Relaxed structures from a DFT study of one Mo atom on free-standing monolayer h-BN with a 21.8° tilt boundary of pentagons and heptagons, with N-N bonds

They can include metastable forms and reference structures, such as a clean host or a free molecule. Learned potentials proposed many of the starting structures, and made any amorphous part.

A slab (B48MoN48, net moment 2 μB), relaxed in r2SCAN+rVV10:
97
Lattice="13.253 0 0 0 19.338 0 0 0 14" pbc="T T F"
N 9.546 19.323 5.338
N 2.923 19.323 5.359
N 5.159 0.7 5.54
N 11.784 0.702 5.5
B 3.786 1.092 5.489
B 10.409 1.093 5.465
B 3.786 18.217 5.498
B 10.408 18.216 5.47
N 5.159 18.609 5.546
N 11.785 18.609 5.505
B 1.529 19.324 5.618
B 8.153 19.324 5.619
N 3.293 2.381 5.719
N 9.919 2.38 5.71
N 3.294 16.93 5.737
N 9.919 16.929 5.721
N 0.959 1.347 5.77
N 7.586 1.346 5.778
B 6.176 1.668 5.772
B 12.802 1.669 5.758
B 6.176 17.643 5.783
B 12.803 17.642 5.77
N 0.96 17.964 5.777
N 7.586 17.964 5.786
B 1.868 2.507 5.869
B 8.494 2.506 5.87
B 1.869 16.804 5.884
B 8.494 16.804 5.883
N 5.681 3.043 5.968
N 12.307 3.042 5.96
B 4.269 3.39 5.999
B 10.895 3.389 5.995
B 4.269 15.922 6.021
B 10.894 15.922 6.009
N 5.681 16.268 5.988
N 12.307 16.267 5.973
N 1.398 3.84 6.156
N 8.025 3.839 6.159
B 6.613 4.117 6.217
B 13.239 4.116 6.213
B 6.613 15.196 6.238
B 13.239 15.195 6.232
N 1.398 15.472 6.177
N 8.025 15.473 6.178
N 3.787 4.705 6.325
N 10.414 4.703 6.325
N 10.414 14.609 6.344
B 2.352 4.906 6.396
B 8.978 4.905 6.397
B 2.352 14.406 6.42
B 8.978 14.406 6.418
N 3.787 14.608 6.35
N 6.144 5.457 6.508
N 12.77 5.456 6.507
N 6.144 13.856 6.531
N 12.77 13.856 6.527
B 4.739 5.768 6.57
B 11.365 5.767 6.57
B 4.739 13.544 6.593
B 11.365 13.545 6.589
N 1.872 6.214 6.749
N 8.499 6.213 6.75
B 0.451 6.511 6.795
B 7.078 6.511 6.796
B 0.451 12.8 6.814
B 7.078 12.8 6.815
N 1.872 13.098 6.772
N 8.499 13.099 6.771
N 4.274 7.106 6.871
N 10.901 7.105 6.871
N 4.275 12.205 6.89
N 10.901 12.206 6.887
B 2.847 7.237 7.036
B 9.473 7.236 7.037
N 6.594 7.863 7.092
N 13.22 7.863 7.091
B 5.184 8.248 7.059
B 11.811 8.248 7.058
B 5.184 11.062 7.07
B 11.811 11.062 7.068
N 6.594 11.447 7.105
N 13.22 11.447 7.104
B 2.847 12.074 7.054
B 9.473 12.074 7.053
N 4.635 9.655 7.197
N 11.262 9.655 7.195
B 0.963 8.824 7.416
B 7.591 8.825 7.416
B 3.194 9.654 7.424
B 9.821 9.654 7.423
B 0.964 10.484 7.422
B 7.591 10.484 7.422
N 2.362 8.478 7.475
N 8.989 8.478 7.475
N 2.362 10.83 7.485
N 8.989 10.83 7.484
Mo 11.902 18.903 8.662

A slab (B48MoN48, net moment 2 μB), relaxed in r2SCAN+rVV10:
97
Lattice="13.253 0 0 0 19.338 0 0 0 14" pbc="T T F"
N 2.918 0.004 5.185
N 9.543 0.004 5.19
B 3.781 1.11 5.328
B 10.406 1.111 5.321
B 3.782 18.234 5.3
B 10.406 18.235 5.317
B 1.523 0.005 5.441
N 5.153 0.717 5.374
N 11.78 0.718 5.364
N 5.154 18.627 5.358
N 11.779 18.627 5.362
B 8.149 0.004 5.452
N 3.29 16.941 5.512
N 9.914 16.946 5.547
N 0.954 1.363 5.608
N 7.581 1.364 5.612
B 6.171 1.685 5.608
B 12.797 1.685 5.601
N 3.289 2.396 5.567
N 9.915 2.398 5.557
B 6.171 17.657 5.589
B 12.796 17.657 5.582
N 0.954 17.978 5.581
N 7.58 17.98 5.604
B 1.863 2.523 5.712
B 8.489 2.524 5.708
B 1.865 16.82 5.673
B 8.488 16.82 5.697
N 5.676 3.059 5.811
N 12.303 3.06 5.803
B 4.264 3.405 5.846
B 10.89 3.407 5.836
B 4.265 15.933 5.8
B 10.888 15.936 5.819
N 5.676 16.28 5.778
N 12.302 16.28 5.777
N 1.393 3.857 5.999
N 8.02 3.857 5.997
B 6.607 15.208 6.033
B 13.23 15.205 6.021
N 1.393 15.48 5.953
N 8.019 15.485 5.98
B 6.608 4.133 6.057
B 13.234 4.133 6.054
N 3.783 14.617 6.126
N 10.408 14.621 6.146
N 3.783 4.72 6.171
N 10.409 4.721 6.164
B 2.347 4.923 6.24
B 8.973 4.923 6.235
B 2.349 14.412 6.199
B 8.972 14.419 6.22
N 6.139 5.474 6.349
N 12.765 5.474 6.346
N 6.139 13.867 6.325
N 12.765 13.866 6.318
B 4.734 5.785 6.412
B 11.36 5.785 6.407
B 4.734 13.555 6.383
B 11.359 13.557 6.388
N 1.867 6.231 6.591
N 8.494 6.231 6.588
B 0.446 6.529 6.634
B 7.073 6.529 6.634
B 0.446 12.812 6.609
B 7.073 12.814 6.618
N 1.867 13.109 6.559
N 8.494 13.112 6.574
N 4.269 7.123 6.71
N 10.896 7.124 6.706
N 4.27 12.219 6.689
N 10.896 12.22 6.694
B 2.842 7.254 6.876
B 9.468 7.255 6.873
N 6.589 7.881 6.927
N 13.215 7.881 6.926
B 5.179 8.266 6.892
B 11.806 8.266 6.89
B 5.179 11.078 6.882
B 11.805 11.078 6.882
N 6.589 11.463 6.918
N 13.215 11.463 6.912
B 2.842 12.088 6.855
B 9.468 12.09 6.863
N 4.63 9.673 7.021
N 11.256 9.673 7.02
B 0.959 8.844 7.248
B 7.585 8.843 7.248
B 3.189 9.673 7.25
B 9.816 9.673 7.25
B 0.959 10.503 7.241
B 7.585 10.503 7.244
N 2.357 8.498 7.311
N 8.984 8.497 7.309
N 2.357 10.85 7.301
N 8.984 10.849 7.305
Mo 1.608 16.637 8.815

A slab (B48MoN48, net moment 2 μB), relaxed in r2SCAN+rVV10:
97
Lattice="13.253 0 0 0 19.338 0 0 0 14" pbc="T T F"
N 2.947 19.336 5.346
N 9.57 19.335 5.368
N 5.181 0.711 5.546
N 11.807 0.712 5.535
B 3.81 1.105 5.491
B 10.433 1.104 5.497
B 3.81 18.228 5.483
B 10.432 18.229 5.493
N 5.181 18.621 5.541
N 11.806 18.621 5.532
B 1.555 0.002 5.612
B 8.176 19.335 5.634
N 3.317 2.392 5.728
N 9.942 2.391 5.735
N 3.318 16.938 5.711
N 9.942 16.941 5.73
N 0.982 1.361 5.767
N 7.608 1.358 5.793
B 6.198 1.679 5.784
B 12.823 1.681 5.768
B 6.198 17.652 5.779
B 12.82 17.65 5.764
N 0.982 17.972 5.764
N 7.607 17.974 5.791
B 1.892 2.521 5.873
B 8.517 2.518 5.888
B 1.895 16.808 5.863
B 8.516 16.815 5.884
N 5.704 3.054 5.983
N 12.33 3.055 5.973
B 4.292 3.401 6.014
B 10.917 3.401 6.012
B 4.292 15.93 6.002
B 10.916 15.93 6.006
N 5.704 16.277 5.975
N 12.33 16.275 5.965
N 1.421 3.852 6.164
N 8.047 3.851 6.175
B 0.009 4.128 6.224
B 6.635 4.127 6.233
B 0.009 15.202 6.216
B 6.635 15.204 6.227
N 1.421 15.478 6.153
N 8.047 15.481 6.171
N 3.81 4.715 6.34
N 10.437 4.715 6.34
N 3.81 14.616 6.331
N 10.436 14.617 6.335
B 2.375 4.918 6.409
B 9.001 4.917 6.413
B 2.375 14.412 6.401
B 9 14.415 6.409
N 6.167 5.468 6.524
N 12.793 5.468 6.519
N 6.167 13.864 6.52
N 12.793 13.863 6.514
B 4.761 5.779 6.585
B 11.388 5.779 6.583
B 4.761 13.553 6.58
B 11.387 13.553 6.579
N 1.895 6.225 6.763
N 8.522 6.225 6.765
B 0.474 6.523 6.807
B 7.101 6.523 6.811
B 0.474 12.809 6.803
B 7.1 12.809 6.808
N 1.895 13.107 6.757
N 8.522 13.107 6.763
N 4.297 7.117 6.885
N 10.924 7.117 6.883
N 4.297 12.215 6.882
N 10.924 12.215 6.881
B 2.87 12.084 7.047
B 9.496 12.084 7.049
B 2.869 7.248 7.05
B 9.496 7.248 7.05
N 6.617 7.875 7.105
N 13.243 7.875 7.102
B 5.207 8.26 7.07
B 11.834 8.26 7.068
B 5.207 11.072 7.068
B 11.833 11.072 7.066
N 6.617 11.458 7.103
N 13.243 11.458 7.1
N 4.658 9.666 7.202
N 11.284 9.666 7.201
B 0.986 8.837 7.425
B 7.613 8.837 7.427
B 3.217 9.666 7.43
B 9.844 9.666 7.43
B 0.986 10.496 7.424
B 7.613 10.496 7.427
N 2.385 8.491 7.487
N 9.012 8.491 7.487
N 2.385 10.842 7.485
N 9.012 10.842 7.487
Mo 1.051 18.602 8.654

A slab (B48MoN48, net moment 4 μB), relaxed in r2SCAN+rVV10:
97
Lattice="13.253 0 0 0 19.338 0 0 0 14" pbc="T T F"
N 2.921 19.324 5.352
N 9.543 19.325 5.371
N 5.155 0.704 5.537
N 11.78 0.703 5.524
B 3.783 1.096 5.473
B 10.406 1.095 5.48
B 3.783 18.22 5.511
B 10.406 18.22 5.516
N 11.78 18.613 5.548
N 5.155 18.613 5.56
B 1.528 19.323 5.616
B 8.149 19.328 5.637
B 12.793 1.676 5.747
N 3.291 2.389 5.684
N 9.915 2.387 5.7
N 0.956 1.354 5.752
N 7.581 1.353 5.776
B 6.172 1.674 5.762
B 1.868 2.52 5.836
N 3.291 16.935 5.764
N 9.916 16.936 5.77
B 6.172 17.648 5.807
B 12.797 17.646 5.792
N 0.955 17.966 5.788
N 7.582 17.969 5.812
B 8.49 2.513 5.856
N 5.678 3.052 5.944
N 12.303 3.053 5.933
B 1.866 16.807 5.907
B 8.49 16.811 5.92
B 4.266 3.399 5.968
B 10.89 3.399 5.97
N 5.678 16.275 6.019
N 12.304 16.274 6.01
N 8.021 3.849 6.133
N 1.395 3.852 6.117
B 4.266 15.929 6.053
B 10.891 15.928 6.052
B 6.609 4.126 6.191
B 13.235 4.128 6.18
N 1.395 15.477 6.205
N 8.021 15.479 6.215
N 3.784 4.714 6.291
N 10.41 4.714 6.294
B 6.609 15.202 6.272
B 13.236 15.201 6.264
B 2.349 4.918 6.362
B 8.974 4.916 6.369
N 3.784 14.615 6.384
N 10.411 14.615 6.384
N 6.14 5.466 6.482
N 12.767 5.466 6.476
B 4.735 5.777 6.543
B 11.361 5.777 6.542
B 2.348 14.412 6.451
B 8.974 14.413 6.455
B 4.735 13.55 6.624
B 11.362 13.55 6.622
N 6.14 13.862 6.565
N 12.767 13.862 6.559
N 1.869 6.223 6.72
N 8.495 6.222 6.725
B 0.448 6.52 6.77
B 7.074 6.519 6.774
B 0.448 12.806 6.842
B 7.074 12.806 6.846
N 1.869 13.104 6.802
N 8.495 13.104 6.805
N 4.271 7.113 6.852
N 10.898 7.113 6.852
N 4.271 12.211 6.915
N 10.898 12.211 6.914
B 2.843 7.243 7.018
B 9.47 7.242 7.019
B 11.807 8.254 7.05
N 6.59 7.869 7.081
N 13.217 7.868 7.078
B 5.181 8.254 7.052
B 5.181 11.066 7.087
B 11.807 11.066 7.085
N 6.59 11.451 7.128
N 13.217 11.451 7.125
B 2.843 12.078 7.08
B 9.47 12.078 7.081
N 4.631 9.658 7.203
N 11.258 9.658 7.201
B 0.96 8.826 7.413
B 7.587 8.826 7.415
B 3.19 9.656 7.43
B 9.817 9.656 7.43
B 0.96 10.486 7.437
B 7.587 10.486 7.438
N 2.358 8.48 7.469
N 8.985 8.48 7.469
N 2.359 10.831 7.504
N 8.986 10.831 7.505
Mo 0.951 0.76 8.648

A slab (B48MoN48, net moment 2 μB), relaxed in r2SCAN+rVV10:
97
Lattice="13.253 0 0 0 19.338 0 0 0 14" pbc="T T F"
Mo 12.726 17.855 4.616
N 2.915 19.327 7.258
N 9.542 19.327 7.254
N 5.152 0.704 7.427
N 11.778 0.705 7.444
B 3.779 1.097 7.378
B 10.404 1.097 7.386
B 3.778 18.221 7.394
B 10.402 18.22 7.389
N 5.151 18.613 7.437
N 11.779 18.615 7.441
B 1.523 19.331 7.524
B 8.147 19.328 7.514
N 3.287 2.387 7.606
N 9.913 2.385 7.615
N 3.287 16.934 7.637
N 9.914 16.934 7.631
N 0.953 1.353 7.675
N 7.579 1.351 7.668
B 6.169 1.673 7.657
B 12.797 1.675 7.668
B 6.169 17.646 7.671
B 12.799 17.643 7.683
N 0.955 17.97 7.702
N 7.579 17.967 7.676
B 1.862 2.514 7.76
B 8.487 2.512 7.761
B 1.864 16.807 7.792
B 8.487 16.807 7.777
N 5.675 3.05 7.851
N 12.301 3.049 7.861
B 4.262 3.396 7.882
B 10.889 3.395 7.892
B 4.263 15.925 7.913
B 10.888 15.925 7.917
N 5.675 16.271 7.875
N 12.301 16.272 7.893
N 1.392 3.847 8.044
N 8.018 3.846 8.044
B 6.606 4.123 8.1
B 13.233 4.123 8.105
B 6.606 15.197 8.124
B 13.234 15.197 8.137
N 1.392 15.475 8.079
N 8.018 15.474 8.067
N 3.781 4.711 8.209
N 10.408 4.71 8.215
N 3.781 14.611 8.241
N 10.408 14.611 8.243
B 2.346 4.914 8.282
B 8.972 4.912 8.284
B 2.346 14.408 8.314
B 8.971 14.408 8.309
N 6.138 5.464 8.393
N 12.764 5.463 8.397
N 6.138 13.857 8.418
N 12.764 13.858 8.427
B 4.732 5.774 8.455
B 11.359 5.774 8.46
B 4.732 13.546 8.482
B 11.359 13.547 8.486
N 1.866 6.22 8.638
N 8.492 6.22 8.639
B 0.445 6.518 8.685
B 7.071 6.517 8.683
B 0.445 12.802 8.71
B 7.071 12.802 8.704
N 1.866 13.1 8.666
N 8.493 13.101 8.662
N 4.268 7.112 8.76
N 10.895 7.111 8.763
N 4.268 12.208 8.781
N 10.895 12.208 8.783
B 2.841 7.242 8.927
B 9.467 7.242 8.928
B 2.841 12.077 8.948
B 9.467 12.077 8.947
N 6.588 7.868 8.983
N 13.214 7.868 8.985
B 5.178 8.253 8.95
B 11.804 8.253 8.953
B 5.178 11.065 8.962
B 11.805 11.065 8.964
N 13.214 11.45 9.001
N 6.588 11.45 8.997
N 4.629 9.658 9.091
N 11.255 9.659 9.092
B 0.958 8.828 9.313
B 7.584 8.828 9.311
B 3.188 9.658 9.32
B 9.814 9.658 9.319
B 0.958 10.487 9.321
B 7.584 10.488 9.318
N 2.356 8.482 9.372
N 8.982 8.482 9.371
N 2.357 10.833 9.384
N 8.982 10.834 9.381

A slab (B48MoN48, net moment 4 μB), relaxed in r2SCAN+rVV10:
97
Lattice="13.253 0 0 0 19.338 0 0 0 14" pbc="T T F"
Mo 0.902 19.249 4.64
N 2.943 19.323 7.225
N 9.57 19.323 7.235
N 5.178 0.7 7.412
N 11.806 0.7 7.421
B 3.806 1.093 7.36
B 10.432 1.092 7.368
B 3.806 18.216 7.36
B 10.432 18.217 7.367
N 5.178 18.609 7.411
N 11.806 18.609 7.42
B 1.542 19.324 7.47
B 8.175 19.323 7.496
B 6.196 1.668 7.644
N 3.314 2.382 7.595
N 9.94 2.381 7.602
N 3.314 16.927 7.594
N 9.94 16.928 7.6
B 6.196 17.64 7.643
N 7.606 1.347 7.653
N 0.979 1.351 7.661
B 12.821 1.671 7.654
B 8.514 2.507 7.75
B 8.514 16.802 7.748
B 12.821 17.637 7.653
N 0.979 17.958 7.661
N 7.606 17.962 7.652
B 1.889 2.51 7.751
N 5.702 3.044 7.843
N 5.702 16.265 7.841
B 1.89 16.799 7.751
N 12.327 3.045 7.852
B 4.289 3.39 7.875
B 10.915 3.39 7.882
B 4.289 15.918 7.873
B 10.915 15.918 7.88
N 12.327 16.264 7.85
N 1.419 3.842 8.04
N 8.045 3.841 8.037
N 1.419 15.467 8.038
N 8.045 15.468 8.034
B 0.007 4.118 8.098
B 6.633 4.117 8.093
B 0.006 15.191 8.096
B 6.633 15.191 8.09
N 3.808 4.705 8.205
N 10.434 4.705 8.208
N 3.808 14.604 8.202
N 10.434 14.604 8.206
B 2.372 4.908 8.278
B 8.998 4.907 8.278
B 2.372 14.401 8.275
B 8.998 14.402 8.275
N 6.164 5.457 8.387
N 12.791 5.458 8.391
B 4.759 5.768 8.449
B 4.759 13.54 8.447
N 6.164 13.851 8.384
N 12.791 13.851 8.388
B 11.385 5.768 8.452
B 11.385 13.54 8.45
N 1.893 6.215 8.632
N 8.519 6.214 8.632
N 1.893 13.094 8.63
N 8.519 13.094 8.629
B 0.472 6.512 8.678
B 7.098 6.512 8.676
N 4.295 12.203 8.75
B 0.472 12.796 8.676
B 7.098 12.797 8.673
N 4.295 7.106 8.752
N 10.921 7.106 8.754
N 10.921 12.203 8.752
B 2.867 7.237 8.919
B 9.493 7.237 8.919
B 5.205 8.248 8.937
B 11.831 8.248 8.939
B 5.204 11.06 8.936
B 11.831 11.06 8.938
B 2.867 12.071 8.917
B 9.493 12.072 8.917
N 6.614 7.863 8.972
N 13.241 7.864 8.974
N 6.614 11.445 8.97
N 13.241 11.445 8.973
N 4.655 9.654 9.072
N 11.281 9.654 9.073
B 0.984 8.825 9.298
B 7.61 8.825 9.296
B 3.215 9.654 9.301
B 9.841 9.654 9.301
B 0.984 10.484 9.297
B 7.61 10.484 9.295
N 2.383 8.479 9.36
N 9.009 8.479 9.359
N 2.383 10.83 9.358
N 9.009 10.83 9.357

A slab (B48MoN48), relaxed in r2SCAN+rVV10:
97
Lattice="13.253 0 0 0 19.338 0 0 0 14" pbc="T T F"
Mo 0.897 19.267 4.64
N 2.923 19.329 7.226
N 9.549 19.329 7.236
N 5.158 0.705 7.412
N 11.785 0.705 7.421
B 3.786 1.099 7.361
B 10.411 1.098 7.369
B 3.786 18.221 7.362
B 10.411 18.222 7.368
N 5.158 18.614 7.413
N 11.785 18.614 7.421
B 1.521 19.329 7.47
B 8.154 19.329 7.497
B 6.176 1.674 7.645
N 3.293 2.387 7.595
N 9.92 2.386 7.603
N 3.293 16.933 7.596
N 9.92 16.934 7.601
B 6.176 17.646 7.645
N 0.958 1.356 7.662
N 7.585 1.352 7.654
B 12.8 1.677 7.654
B 8.494 16.807 7.749
B 12.8 17.643 7.655
N 0.958 17.964 7.662
N 7.585 17.968 7.654
B 1.869 2.515 7.752
B 8.494 2.512 7.751
N 5.681 3.049 7.844
N 5.681 16.27 7.844
B 1.869 16.804 7.753
N 12.307 3.05 7.853
B 4.269 3.396 7.876
B 10.894 3.396 7.883
B 4.269 15.924 7.876
B 10.894 15.924 7.882
N 12.307 16.27 7.852
N 1.398 3.847 8.04
N 8.024 3.846 8.038
N 1.398 15.473 8.04
N 8.024 15.474 8.036
B 6.612 4.123 8.094
B 13.239 4.123 8.099
B 6.612 15.197 8.093
B 13.239 15.196 8.099
N 3.787 4.71 8.205
N 10.413 4.71 8.209
N 3.787 14.609 8.205
N 10.413 14.609 8.208
B 2.352 4.913 8.278
B 8.977 4.912 8.279
B 2.352 14.406 8.278
B 8.977 14.407 8.277
N 6.144 5.463 8.388
N 12.77 5.463 8.392
B 4.738 13.546 8.45
N 6.144 13.857 8.387
N 12.77 13.856 8.391
B 4.738 5.774 8.45
B 11.364 5.774 8.453
B 11.364 13.546 8.452
N 1.872 6.22 8.633
N 8.499 6.219 8.633
N 1.872 13.1 8.633
N 8.499 13.1 8.631
B 0.451 6.518 8.678
B 7.077 6.517 8.677
B 0.451 12.802 8.678
B 7.077 12.802 8.676
N 4.274 7.112 8.753
N 10.901 7.112 8.755
N 4.274 12.208 8.753
N 10.901 12.208 8.754
B 2.847 7.243 8.92
B 9.473 7.242 8.92
B 5.184 8.254 8.939
B 11.81 8.254 8.94
B 5.184 11.066 8.938
B 11.81 11.066 8.94
B 2.847 12.077 8.92
B 9.473 12.077 8.919
N 6.593 7.869 8.973
N 13.22 7.869 8.975
N 6.593 11.451 8.973
N 13.22 11.451 8.975
N 4.635 9.66 9.073
N 11.261 9.66 9.075
B 0.964 8.83 9.299
B 7.59 8.83 9.298
B 3.194 9.66 9.303
B 9.82 9.66 9.302
B 0.964 10.489 9.299
B 7.59 10.489 9.297
N 2.362 8.484 9.36
N 8.988 8.484 9.36
N 2.362 10.836 9.36
N 8.988 10.836 9.359

A slab (B48MoN48, net moment 4 μB), relaxed in r2SCAN+rVV10:
97
Lattice="13.253 0 0 0 19.338 0 0 0 14" pbc="T T F"
Mo 0.896 0.01 4.639
N 2.92 -0.001 7.213
N 9.547 -0.001 7.239
B 3.783 1.107 7.347
N 5.155 0.714 7.401
N 11.783 0.714 7.417
B 10.409 1.106 7.366
B 3.783 18.229 7.356
B 10.409 18.231 7.373
N 5.155 18.623 7.406
N 11.783 18.623 7.422
B 1.519 -0.001 7.465
B 8.151 -0.001 7.496
N 7.582 1.361 7.647
B 6.173 1.683 7.634
B 12.798 1.685 7.649
N 3.291 2.396 7.582
N 9.917 2.395 7.596
N 3.29 16.942 7.598
N 9.917 16.943 7.611
B 6.173 17.655 7.645
N 0.956 1.365 7.656
B 1.867 2.524 7.742
B 8.491 2.521 7.742
B 12.798 17.653 7.659
N 0.956 17.973 7.664
N 7.582 17.977 7.656
N 5.678 3.059 7.83
N 12.304 3.059 7.845
N 5.678 16.28 7.847
B 1.866 16.814 7.758
B 8.491 16.817 7.756
B 4.266 3.405 7.862
B 10.891 3.405 7.874
B 4.266 15.934 7.881
B 10.891 15.934 7.892
N 12.304 16.28 7.862
N 1.396 3.856 8.031
N 8.022 3.856 8.025
N 8.022 15.484 8.043
B 6.61 4.132 8.08
B 13.236 4.132 8.09
B 6.61 15.207 8.098
B 13.236 15.207 8.109
N 1.396 15.483 8.05
N 3.785 4.72 8.192
N 10.411 4.72 8.198
N 3.785 14.62 8.213
N 10.411 14.62 8.218
B 2.349 4.923 8.267
B 8.975 4.922 8.266
B 2.349 14.417 8.287
B 8.975 14.418 8.285
N 6.141 5.473 8.374
N 12.768 5.472 8.382
B 4.735 5.783 8.437
B 11.362 5.783 8.443
N 6.141 13.867 8.392
N 12.768 13.867 8.401
B 4.736 13.556 8.455
B 11.362 13.556 8.461
N 1.87 6.229 8.622
N 8.496 6.229 8.619
N 1.87 13.11 8.641
N 8.496 13.11 8.637
B 0.449 6.527 8.669
B 7.075 6.527 8.663
N 4.271 7.12 8.742
N 10.898 7.12 8.745
B 0.449 12.812 8.686
B 7.075 12.812 8.679
N 4.271 12.218 8.756
N 10.898 12.218 8.759
B 2.844 7.251 8.91
B 9.47 7.251 8.909
B 5.181 8.263 8.929
B 11.808 8.262 8.934
B 5.181 11.075 8.937
B 11.808 11.075 8.942
B 2.844 12.086 8.924
B 9.47 12.086 8.923
N 6.591 7.878 8.962
N 13.218 7.878 8.968
N 6.591 11.46 8.972
N 13.218 11.46 8.979
N 4.632 9.668 9.068
N 11.258 9.668 9.072
B 0.961 8.838 9.294
B 7.587 8.838 9.289
B 3.192 9.668 9.298
B 9.817 9.668 9.298
B 0.961 10.498 9.299
B 7.587 10.497 9.294
N 2.36 8.492 9.353
N 8.985 8.492 9.351
N 2.36 10.844 9.361
N 8.985 10.844 9.358

A slab (B48MoN48), relaxed in r2SCAN+rVV10:
97
Lattice="13.253 0 0 0 19.338 0 0 0 14" pbc="T T F"
N 8.985 8.482 4.839
N 2.378 10.834 4.844
N 8.985 10.831 4.831
N 2.378 8.48 4.853
B 0.979 8.827 4.881
B 7.589 8.826 4.92
B 3.208 9.657 4.916
B 9.82 9.657 4.876
B 0.979 10.487 4.874
B 7.589 10.488 4.915
N 4.647 9.658 5.146
N 11.267 9.658 5.064
N 13.229 11.457 5.144
B 9.474 7.22 5.208
N 6.598 7.853 5.225
N 13.229 7.859 5.157
B 11.815 8.24 5.178
B 11.815 11.076 5.168
N 6.598 11.463 5.213
B 9.473 12.096 5.193
N 10.905 7.086 5.334
B 2.858 7.228 5.273
B 5.192 8.242 5.271
B 5.192 11.073 5.262
B 2.858 12.088 5.256
N 10.905 12.231 5.318
B 0.461 6.503 5.434
N 4.284 12.222 5.434
B 0.461 12.815 5.413
N 1.883 6.198 5.525
N 8.501 6.186 5.474
B 7.082 6.49 5.477
N 4.284 7.095 5.451
B 7.082 12.827 5.459
N 1.883 13.12 5.502
N 8.501 13.131 5.453
B 11.367 5.737 5.603
B 11.367 13.581 5.581
N 12.777 13.876 5.639
N 12.777 5.442 5.664
B 4.748 5.75 5.741
B 4.748 13.568 5.72
N 10.412 4.665 5.84
B 8.979 4.868 5.796
N 6.154 5.43 5.775
N 6.154 13.888 5.754
B 8.979 14.45 5.774
N 10.412 14.653 5.817
B 2.36 4.894 5.913
B 2.36 14.424 5.889
B 13.247 4.123 6.019
N 3.796 4.688 6.001
N 3.796 14.63 5.977
B 6.625 15.235 6.04
B 13.247 15.196 5.994
N 8.038 15.523 6.041
N 8.039 3.794 6.062
B 6.625 4.083 6.06
N 1.401 3.838 6.182
N 1.401 15.48 6.158
B 10.889 15.947 6.229
N 12.307 3.087 6.307
B 10.889 3.371 6.251
B 4.275 15.943 6.334
N 12.307 16.231 6.284
N 5.694 16.297 6.35
B 8.521 2.471 6.416
N 5.694 3.02 6.368
B 4.275 3.374 6.355
B 8.521 16.845 6.4
N 7.622 1.323 6.615
B 6.198 1.645 6.606
N 9.94 2.339 6.597
B 1.853 2.518 6.577
B 1.852 16.799 6.559
N 9.94 16.977 6.58
B 6.198 17.67 6.595
N 7.622 17.992 6.606
N 3.288 2.384 6.691
N 3.287 16.932 6.673
N 0.908 1.39 6.846
N 0.908 17.925 6.835
N 5.157 0.702 6.866
B 3.777 1.093 6.932
B 3.777 18.221 6.923
N 5.157 18.612 6.861
B 8.244 19.326 6.857
B 12.765 1.875 6.972
B 12.765 17.439 6.957
B 1.472 19.326 6.965
N 2.903 19.326 7.083
B 10.444 1.195 7.296
B 10.444 18.117 7.287
N 9.628 19.324 7.334
N 11.789 1.266 7.811
N 11.789 18.042 7.801
Mo 12.399 19.317 9.169

A slab (B48MoN48), relaxed in r2SCAN+rVV10:
97
Lattice="13.253 0 0 0 19.338 0 0 0 14" pbc="T T F"
B 1 10.44 5.042
N 2.407 10.78 4.981
N 8.97 8.448 5.145
N 8.992 10.804 5.111
N 2.385 8.429 5.196
B 0.987 8.788 5.174
B 7.574 8.794 5.24
B 3.222 9.606 5.171
B 9.814 9.624 5.165
B 7.597 10.458 5.211
N 13.246 11.406 5.329
N 11.261 9.631 5.356
B 11.829 11.035 5.434
B 2.895 12.036 5.383
B 11.806 8.235 5.548
N 4.652 9.628 5.455
B 5.212 11.041 5.524
N 6.62 11.436 5.522
B 9.491 12.056 5.514
B 9.449 7.21 5.599
N 6.582 7.836 5.609
N 13.225 7.869 5.562
N 4.315 12.197 5.606
N 10.922 12.184 5.639
B 0.489 12.753 5.61
N 1.918 13.057 5.624
B 5.181 8.224 5.681
N 10.881 7.101 5.768
B 2.849 7.235 5.78
B 7.115 12.8 5.771
N 8.533 13.097 5.807
N 8.466 6.192 5.919
B 7.048 6.487 5.937
B 4.795 13.544 5.897
B 11.389 13.518 5.949
B 0.45 6.567 6.022
N 4.27 7.103 5.983
N 12.805 13.788 5.95
N 6.197 13.876 6.019
B 2.416 14.342 6.018
N 3.847 14.609 6.096
B 11.335 5.805 6.213
N 1.868 6.255 6.163
B 9.015 14.405 6.183
B 8.931 4.905 6.349
N 6.123 5.449 6.341
N 10.446 14.59 6.263
B 0.036 15.077 6.347
B 6.68 15.226 6.338
N 12.75 5.571 6.395
B 4.72 5.773 6.371
N 1.455 15.346 6.357
N 10.36 4.753 6.489
N 8.096 15.5 6.457
B 4.34 15.924 6.468
N 7.995 3.827 6.649
N 5.745 16.306 6.566
B 6.579 4.108 6.67
B 2.335 5.007 6.728
B 10.925 15.871 6.716
N 3.768 4.747 6.784
N 12.354 16.08 6.778
B 1.946 16.613 6.768
N 3.348 16.898 6.788
B 8.58 16.827 6.855
B 6.223 17.687 6.896
B 8.485 2.518 7.05
N 5.648 3.052 7.043
B 13.211 4.359 7.009
N 7.663 17.986 7.019
B 10.81 3.544 7.101
N 10.015 16.952 7.075
B 3.776 18.197 7.129
N 5.143 18.627 7.116
N 7.597 1.333 7.165
B 6.156 1.663 7.181
B 4.221 3.415 7.162
N 1.366 4.051 7.209
N 1.02 17.605 7.216
B 12.854 17.299 7.329
B 8.27 19.329 7.308
N 5.091 0.709 7.352
N 9.889 2.451 7.361
N 12.207 3.436 7.419
N 2.856 19.244 7.499
B 3.69 1.087 7.564
N 3.229 2.44 7.623
B 10.562 18.181 7.635
B 1.477 18.888 7.646
N 9.683 -0.001 7.726
B 1.788 2.773 7.795
B 10.415 1.243 7.94
N 11.986 18.228 7.979
B 12.633 2.349 8.206
N 0.758 1.992 8.476
N 11.673 1.366 8.614
Mo 13.167 0.166 9.019
